Relaxed structures: amorphous Sn52In31Si11Ga6 oxide

A learned potential made each cell by melting and quenching, and DFT then relaxed it at 0 K.

A cell of the glass, with its volume free (Ga2In12O67Si4Sn19), relaxed in r2SCAN+rVV10:
104
Lattice="11.026 0 0 0 11.026 0 0 0 11.026" pbc="T T T"
O 8.817 1.147 0.35
O 0.248 8.154 0.406
O 5.98 10.607 0.421
O 0.848 2.648 0.452
Sn 4.167 9.885 0.599
O 1.366 5.534 0.689
O 8.403 8.956 0.672
O 5.369 4.294 0.841
O 2.512 8.864 0.995
Sn 8.557 5.097 1.183
In 2.513 1.689 1.325
O 7.177 6.488 1.446
O 0.67 0.088 1.545
In 7.101 0.829 1.541
In 5.005 6.334 1.468
In 10.383 1.803 1.573
O 5.001 8.376 1.93
O 3.575 0.071 2.143
O 9.104 3.509 2.238
Si 5.238 3.601 2.326
Sn 0.845 6.388 2.448
O 9.678 6.481 2.444
Sn 8.332 8.041 2.451
O 3.822 2.891 2.644
O 6.485 2.556 2.671
In 1.934 9.875 2.904
O 2.895 6.254 2.96
O 6.777 10.341 3.054
O 1.103 2.01 3.243
O 5.567 4.957 3.197
O 9.039 1.081 3.327
O 0.774 8.148 3.351
O 0.53 4.826 3.613
Sn 5.358 8.865 3.839
O 6.938 7.591 3.861
Sn 8.074 2.874 3.962
O 9.076 9.232 3.959
O 8.151 4.898 4.411
O 3.57 9.567 4.402
In 2.665 2.791 4.513
Si 3.188 6.016 4.585
O 0.835 10.522 4.623
Sn 10.903 1.242 4.686
Sn 7.868 10.763 4.727
Sn 6.358 5.869 4.835
O 4.587 6.942 4.809
O 3.539 4.511 5.034
Sn 10.175 4.948 4.966
O 9.768 2.972 5.068
O 7.084 1.624 5.237
In 10.863 8.772 5.155
O 1.927 6.457 5.5
O 6.004 9.979 5.538
O 4.061 1.486 5.582
Ga 4.196 10.702 5.711
O 10.085 6.813 5.75
O 9.468 0.384 5.897
O 1.167 2.156 5.932
O 6.058 4.323 6.106
O 6.915 6.844 6.527
In 5.667 2.326 6.698
O 0.121 4.595 6.734
O 9.48 9.15 6.813
O 1.349 8.363 6.966
Sn 1.013 6.332 7.295
Sn 8.732 7.344 7.281
O 3.318 10.211 7.304
Sn 0.285 2.72 7.676
Si 2.65 8.812 7.836
Sn 6.431 5.158 7.919
O 8.448 5.354 7.872
Sn 9.735 10.898 7.931
O 3.782 7.611 7.996
O 0.654 0.62 8.071
O 9.491 1.967 8.197
O 4.69 1.609 8.442
O 6.847 3.113 8.381
In 2.75 0.917 8.54
O 2.073 2.917 8.538
O 10.42 6.909 8.513
O 4.668 4.586 8.673
O 7.822 0.166 8.77
O 1.881 5.792 9.031
O 8.156 8.26 9.009
O 6.15 6.719 9.139
O 10.875 3.937 9.306
Ga 9.507 5.093 9.336
Si 4.733 7.406 9.344
O 2.085 8.97 9.341
O 10.277 9.953 9.642
Sn 8.065 2.083 9.686
O 4.991 8.961 9.847
Sn 5.015 3.087 9.884
In 6.995 9.682 9.946
Sn 1.641 4.052 10.234
Sn 9.681 8.114 10.299
O 2.872 0.243 10.547
O 8.377 3.981 10.475
O 3.998 6.728 10.649
In 1.954 7.237 10.613
O 6.378 2.032 10.835
O 9.495 6.181 10.817
In 0.996 10.158 10.785
O 3.299 3.09 10.879

A cell of the glass, with its volume free (Ga2In10O62Si4Sn18), relaxed in r2SCAN+rVV10:
96
Lattice="10.7138 0 0 0 10.7138 0 0 0 10.7138" pbc="T T T"
Sn 10.118 6.537 0.127
Sn 7.649 8.708 0.148
Sn 0.988 2.811 0.249
In 9.085 0.804 0.592
Sn 5.439 5.015 0.621
O 5.599 8.898 0.561
In 1.619 10.523 0.934
O 1.184 6.575 1.029
O 3.825 6.237 1.14
O 7.413 4.284 1.191
O 8.472 7.092 1.2
O 2.019 4.112 1.318
O 3.59 10.491 1.321
O 8.459 9.738 1.64
O 0.526 1.474 1.815
Si 4.967 9.866 1.751
O 4.886 3.571 1.9
O 9.898 5.03 1.858
O 6.125 0.211 2.15
In 6.514 2.295 2.08
O 6.094 6.305 2.158
O 0.808 9.126 2.194
O 8.435 1.618 2.479
Sn 8.026 5.674 2.592
Sn 1.044 5.124 2.711
Sn 4.302 6.985 2.887
O 4.885 8.854 3.024
Ga 7.657 10.423 3.207
Si 1.113 8.273 3.474
In 10.134 1.622 3.709
O 0.341 6.782 3.688
O 2.641 7.835 3.747
O 3.028 5.314 3.828
O 7.005 4.399 3.875
O 0.644 3.552 3.95
In 4.754 3.848 3.994
O 5.774 1.975 4.108
O 8.991 0.028 4.461
O 8.568 6.348 4.51
O 6.785 9.4 4.63
O 3.177 2.595 4.673
O 4.888 6.855 4.856
O 0.511 8.936 4.86
Si 1.665 2.923 5.141
O 3.945 10.533 5.098
O 0.908 1.447 5.272
Sn 4.995 8.851 5.415
Sn 10.094 7.307 5.587
O 8.759 2.935 5.738
Sn 7.81 4.709 5.66
Sn 2.995 6.35 5.668
Sn 4.825 1.552 5.83
In 1.97 10.429 5.993
O 5.303 3.572 6.15
In 7.872 10.197 6.196
O 1.676 4.051 6.295
O 3.145 8.307 6.343
O 1.108 6.589 6.479
O 9.478 5.643 6.815
O 6.4 0.805 6.929
O 8.901 8.374 6.873
O 3.157 1.251 7.094
O 6.75 5.552 7.09
O 9.275 0.708 7.234
Si 9.138 2.324 7.227
O 5.78 8.775 7.255
O 3.63 5.586 7.36
O 0.809 9.552 7.465
O 10.434 3.026 7.82
Sn 0.506 4.855 7.761
Sn 5.109 4.419 8.024
O 7.885 2.714 8.247
In 8.05 6.795 8.2
In 2.053 8.107 8.185
In 9.891 9.88 8.622
O 5.086 2.464 8.678
Ga 6.678 1.218 8.875
Sn 3.653 1.031 9.004
O 3.113 9.774 9.045
O 0.883 6.575 9.117
Sn 4.957 8.772 9.147
O 3.54 7.307 9.429
O 5.356 0.056 9.483
O 1.4 4.192 9.487
O 9.229 5.309 9.499
O 6.643 7.616 9.482
O 6.501 4.833 9.564
O 8.001 10.385 9.555
O 9.321 8.031 9.68
O 4.059 4.578 9.881
Sn 8.134 3.693 10.071
O 2.301 1.499 10.335
Sn 2.509 5.752 10.348
O 0.001 10.556 10.368
O 9.784 2.669 10.551
O 7.172 1.968 10.658

A cell of the glass, with its volume free (Ga3In11O65Si4Sn18), relaxed in r2SCAN+rVV10:
101
Lattice="10.9402 0 0 0 10.9402 0 0 0 10.9402" pbc="T T T"
O 9.514 6.614 0.161
In 9.682 10.6 0.237
O 9.879 1.806 0.253
Sn 7.815 2.136 0.392
Sn 2.037 8.732 0.615
Sn 9.934 4.808 0.724
O 5.879 2.632 0.929
O 5.516 10.054 0.932
O 8.073 4.094 1.048
O 1.594 10.583 1.052
O 3.102 3.848 1.188
O 0.807 4.643 1.374
Sn 2.595 5.844 1.539
Sn 5.042 0.892 1.613
Sn 6.328 5.194 1.602
Sn 8.881 7.764 1.741
O 10.284 9.326 1.853
O 8.011 0.862 1.972
O 6.991 7.06 2.012
O 1.736 7.568 2.122
O 1.032 1.712 2.335
O 4.488 5.766 2.279
Si 1.885 0.364 2.448
O 9.621 6.022 2.642
O 3.447 0.642 2.735
Sn 1.848 3.386 2.792
O 8.29 8.953 3.443
O 6.413 4.707 3.547
O 2.177 5.365 3.527
O 5.815 1.259 3.569
Sn 10.308 9.796 3.832
O 1.371 10.45 3.754
Sn 7.755 0.95 3.912
O 3.532 3.224 3.964
O 0.241 3.656 3.99
In 6.671 7.757 4.096
O 9.788 0.801 4.177
Sn 4.233 5.136 4.233
In 0.019 5.785 4.261
O 4.735 7.078 4.475
O 10.74 7.942 4.539
O 8.222 2.758 4.675
In 4.708 2.078 5.235
Sn 10.217 2.568 5.316
Sn 7.496 4.556 5.296
O 7.45 6.542 5.577
O 7.659 10.731 5.585
O 5.436 4.061 5.722
O 9.582 4.665 5.71
O 2.139 8.695 5.82
In 2.215 10.776 5.801
O 4.33 0.165 5.861
O 10.764 9.922 5.862
O 1.216 1.698 5.974
Si 0.53 8.239 6.048
O 3.27 5.497 6.199
O 0.723 6.554 6.172
In 3.92 7.624 6.288
O 5.718 8.721 6.294
Sn 6.071 10.621 6.916
O 6.468 1.711 6.982
O 3.37 2.77 7.017
O 0.911 3.993 7.069
O 9.676 1.896 7.162
In 9.302 10.662 7.202
Si 1.77 2.607 7.261
O 7.636 4.106 7.313
Ga 4.469 4.414 7.372
In 6.967 7.48 7.524
Sn 1.797 5.73 7.7
O 5.289 6.182 7.722
O 0.228 8.502 7.686
In 9.665 4.972 7.84
O 2.426 10.631 7.95
O 7.638 9.619 8.037
Si 6.894 2.857 8.083
O 8.69 6.746 8.2
O 2.899 7.49 8.189
O 5.461 3.384 8.659
Ga 1.773 9.038 8.672
O 1.36 2.113 8.758
O 5.326 10.682 8.801
O 3.294 4.872 8.936
O 0.316 6.032 8.92
O 10.189 0.049 9.095
Sn 10.324 2.056 9.207
O 7.897 2.53 9.296
Ga 3.595 0.116 9.385
In 9.995 7.708 9.4
Sn 4.465 6.622 9.541
O 5.967 7.939 9.531
O 10.005 3.985 9.72
O 3.183 9.377 10.064
O 0.586 8.832 10.2
Sn 6.608 9.704 10.187
O 7.707 0.351 10.426
In 4.257 3.387 10.438
O 3.865 1.345 10.721
O 5.45 5.229 10.724
O 3.013 6.928 10.869
O 8.433 8.846 10.883

A cell of the glass, with its volume free (GaIn11O64Si4Sn19), relaxed in r2SCAN+rVV10:
99
Lattice="10.8414 0 0 0 10.8414 0 0 0 10.8414" pbc="T T T"
O 1.032 3.776 0.132
O 3.363 1.103 0.324
O 10.066 5.999 0.284
Sn 7.773 1.949 0.438
O 4.231 5.198 0.466
O 6.08 0.677 0.636
In 4.223 7.336 0.625
O 0.452 0.352 0.68
O 7.508 5.402 0.67
O 4.008 9.369 0.689
Sn 2.257 10.264 0.685
O 9.622 2.765 1.067
Sn 5.695 4.11 1.249
O 1.156 8.536 1.336
Sn 10.074 9.571 1.349
Sn 6.802 9.683 1.325
O 6.158 7.755 1.395
O 8.523 0.237 1.464
Sn 10.682 4.541 1.709
Sn 4.503 0.987 2.029
O 8.436 8.56 2.003
O 7.196 2.951 2.09
O 1.462 5.589 2.111
O 4.538 2.893 2.425
Sn 7.616 6.676 2.354
O 2.744 0.223 2.711
O 6.054 5.327 2.84
O 3.729 7.347 2.811
In 9.794 1.414 2.928
O 9.168 5.325 2.879
O 5.566 10.292 2.862
O 10.7 10.366 3.102
O 0.166 3.16 3.239
Sn 1.747 7.102 3.309
O 10.582 7.524 3.632
In 7.245 3.52 4.031
In 4.177 9.219 4.078
O 8.116 1.492 4.214
In 4.61 5.96 4.312
O 7.666 6.996 4.317
O 1.98 8.88 4.297
In 2.003 0.85 4.618
Sn 0.015 9.24 4.805
Sn 9.4 6.252 4.87
O 10.781 1.281 5.019
O 2.566 6.124 4.992
O 3.769 0.097 5.218
O 8.83 4.087 5.222
O 5.663 4.281 5.153
Sn 0.056 3.324 5.26
O 5.022 7.741 5.31
O 9.04 9.933 5.256
Si 7.989 0.33 5.405
O 0.242 5.283 5.543
O 6.489 10.656 5.474
O 1.97 2.724 5.747
O 10.681 7.753 6.148
O 1.125 10.307 6.455
In 5.105 0.589 6.729
O 8.342 1.108 6.827
Si 5.44 4.135 6.781
O 8.695 6.13 6.841
Sn 1.44 6.335 6.838
O 4.466 2.837 6.94
In 10.413 0.79 7.2
O 10.271 3.086 7.184
O 4.82 5.563 7.232
Sn 4.942 7.579 7.311
Sn 8.669 4.22 7.406
O 2.776 7.702 7.418
O 6.814 3.686 7.473
O 4.515 9.5 7.609
Sn 2.519 2.712 7.694
O 6.958 8.26 7.744
In 9.269 7.941 7.773
Sn 2.551 9.753 7.816
O 3.345 0.821 8.052
O 1.977 4.722 8.052
O 9.386 9.963 8.12
O 6.202 0.751 8.492
O 0.191 6.872 8.484
Ga 7.907 0.135 8.574
O 0.973 1.592 8.561
O 3.492 3.166 9.419
O 8.876 4.404 9.387
Si 6.815 8.032 9.363
O 5.319 7.398 9.475
O 8.081 6.972 9.564
O 1.775 9.416 9.618
O 8.821 1.392 9.669
In 4.807 1.542 9.736
O 7.152 9.427 10.13
Sn 2.587 4.733 10.163
In 0.012 2.018 10.309
O 2.422 6.692 10.34
Sn 0.7 7.655 10.251
Si 8.644 5.655 10.362
O 9.921 8.731 10.426
O 6.233 3.046 10.458

A cell of the glass, with its volume free (Ga3In11O65Si4Sn18), relaxed in r2SCAN+rVV10:
101
Lattice="10.9892 0 0 0 10.9892 0 0 0 10.9892" pbc="T T T"
O 4.165 5.319 0.243
O 6.428 3.947 0.319
O 1.686 8.809 0.528
O 7.144 9.252 0.489
O 4.204 10.967 0.451
Sn 8.097 2.972 0.597
In 2.75 6.902 0.632
O 1.331 5.201 0.768
Sn 8.347 10.873 0.94
O 10.256 1.105 1.044
Si 5.559 5.082 1.019
O 9.312 7.432 1.074
O 9.671 4.249 1.217
O 1.791 0.929 1.349
O 6.471 6.486 1.261
O 3.78 2.921 1.531
In 5.327 9.312 1.508
Sn 3.742 0.991 2.108
O 7.873 1.726 2.095
Si 0.452 1.244 2.189
O 3.907 7.738 2.191
Sn 0.253 4.507 2.541
In 1.296 9.195 2.499
O 5.576 0.214 2.635
Si 9.678 7.378 2.617
O 5.345 4.867 2.655
O 10.975 6.433 2.834
O 8.219 10.282 2.875
O 0.435 2.605 3.005
O 10.311 8.802 3.082
O 3.081 10.212 3.097
O 0.382 0.055 3.318
Sn 6.258 6.55 3.436
O 2.047 4.826 3.539
O 8.379 6.857 3.514
In 3.839 3.767 3.629
O 5.932 8.522 3.566
Sn 7.12 0.806 3.836
O 3.264 1.803 3.942
Sn 3.919 8.459 4.149
Ga 9.72 10.35 4.095
O 1.945 8.103 4.16
O 9.889 4.335 4.342
O 6.213 2.435 4.522
O 9.072 1.061 4.591
O 4.509 6.549 4.72
In 2.353 0.253 4.915
In 1.452 6.239 4.945
O 6.813 5.347 4.979
Sn 8.839 5.829 5.315
O 10.509 6.848 5.439
In 9.961 2.669 5.593
O 9.285 9.346 5.6
O 3.852 9.84 5.615
O 6.567 10.712 5.619
O 4.348 3.786 5.874
O 0.811 10.365 5.885
Ga 5.184 5.567 6.211
O 0.866 2.139 6.361
Sn 6.326 2.85 6.437
O 1.811 4.778 6.432
In 0.1 8.496 6.486
O 7.711 7.236 6.624
Sn 7.592 9.273 6.604
O 8.238 2.384 6.816
O 1.805 7.393 6.777
O 3.14 1.096 6.914
Sn 2.633 3.063 6.926
O 9.086 4.925 7.07
Sn 4.807 10.776 7.109
O 6.294 4.591 7.496
O 4.209 6.432 7.493
In 0.928 0.324 7.692
O 5.88 9.123 7.672
O 5.819 1.421 7.769
Sn 2.103 5.934 8.105
Sn 7.782 5.862 8.226
O 8.402 10.331 8.165
O 10.919 9.389 8.359
O 3.575 9.716 8.465
In 8.282 1.46 8.649
O 10.354 1.186 8.714
O 2.879 3.952 8.733
Sn 4.66 7.855 8.814
O 0.311 5.686 8.938
Si 9.486 9.48 9.121
O 8.78 8.028 9.178
O 6.369 6.853 9.396
O 2.798 7.114 9.53
O 1.699 0.397 9.657
O 9.065 3.157 9.849
O 8.576 5.635 10.068
Sn 10.453 4.622 10.303
Ga 0.186 1.281 10.357
Sn 2.897 9.951 10.358
O 0.782 3.018 10.522
O 7.561 1.173 10.591
O 9.668 10.138 10.583
O 4.445 8.527 10.7
Sn 7.779 7.4 10.847
In 2.728 3.701 10.882

A cell of the glass, with its volume free (Ga2In12O65Si3Sn19), relaxed in r2SCAN+rVV10:
101
Lattice="10.8465 0 0 0 10.8465 0 0 0 10.8465" pbc="T T T"
O 1.695 6.941 0.039
O 5.544 1.24 0.097
O 4.581 4.217 0.119
In 9.588 9.664 0.108
In 0.792 5.092 0.587
Si 2.026 8.399 0.662
O 5.368 9.515 0.922
O 10.404 0.834 0.968
O 7.809 4.233 1.019
O 6.434 6.696 0.966
O 2.942 2.548 1.123
Sn 8.554 6.138 1.149
O 0.643 9.076 1.25
Ga 6.577 0.204 1.262
Sn 1.506 1.236 1.388
O 3.108 10.741 1.434
Sn 9.106 2.543 1.473
O 0.267 3.319 1.695
O 2.414 5.221 1.803
O 3.073 8.11 1.895
O 10.27 6.559 2.015
O 8.689 9.131 2.017
Sn 3.966 3.918 2.099
O 7.933 1.024 2.215
Si 6.047 6.631 2.601
O 5.446 2.739 2.669
Sn 4.344 9.535 2.718
O 4.828 5.607 2.919
Sn 10.414 8.337 2.942
O 7.555 6.123 3.064
O 5.9 10.836 3.229
In 2.717 6.539 3.292
O 5.595 8.025 3.275
O 1.487 1.539 3.395
O 9.265 3.084 3.388
O 10.377 10.354 3.55
Sn 8.176 10.264 3.747
Sn 0.563 3.508 3.855
O 2.695 3.974 3.935
O 1.03 7.665 4.122
Sn 6.023 1.928 4.318
O 3.121 9.62 4.287
In 8.359 4.647 4.389
O 10.419 5.196 4.436
O 8.947 8.378 4.377
Sn 0.696 0.408 4.859
O 7.821 1.087 4.911
O 6.593 3.666 5.176
O 3.22 6.626 5.273
O 10.837 2.217 5.38
O 6.936 9.437 5.477
O 4.428 2.173 5.586
In 3.544 4.368 5.849
In 0.538 6.49 5.834
O 7.627 5.959 5.898
Sn 3.405 8.565 5.935
O 1.44 4.576 6.084
Sn 8.03 7.847 6.051
O 9.946 10.674 6.168
O 1.794 0.137 6.496
Sn 9.117 1.639 6.529
O 8.805 3.582 6.584
O 4.452 10.333 6.567
O 9.84 7.635 6.883
Sn 3.427 1.172 6.993
O 5.174 5.152 7.03
O 1.688 8.308 6.994
Sn 7.053 4.367 7.13
O 4.936 7.852 7.051
Sn 6.273 9.912 7.343
O 7.423 0.78 7.588
O 2.823 3.024 7.585
In 10.831 9.528 7.652
Sn 0.898 3.845 7.851
Si 4.72 6.473 7.927
O 10.583 2.239 8.043
O 0.218 5.762 8.008
O 7.561 8.481 7.954
O 3.18 6.067 8.101
O 6.384 3.265 8.723
O 7.829 5.518 8.657
O 3.933 1.118 8.927
Sn 9.442 6.668 8.909
In 1.754 7.218 8.871
O 5.369 9.684 9.123
O 10.008 10.671 9.151
O 5.515 6.616 9.323
O 10.758 8.189 9.299
In 7.159 1.455 9.545
O 1.547 4.104 9.719
Ga 10.59 1.447 9.775
In 3.274 2.932 9.901
O 1.561 1.317 10.182
In 6.524 8.333 10.229
O 2.692 9.128 10.178
O 8.943 2.311 10.303
In 6.398 4.782 10.254
Sn 4.108 10.617 10.425
O 9.827 5.437 10.498
O 8.492 7.667 10.53
O 7.61 10.399 10.603
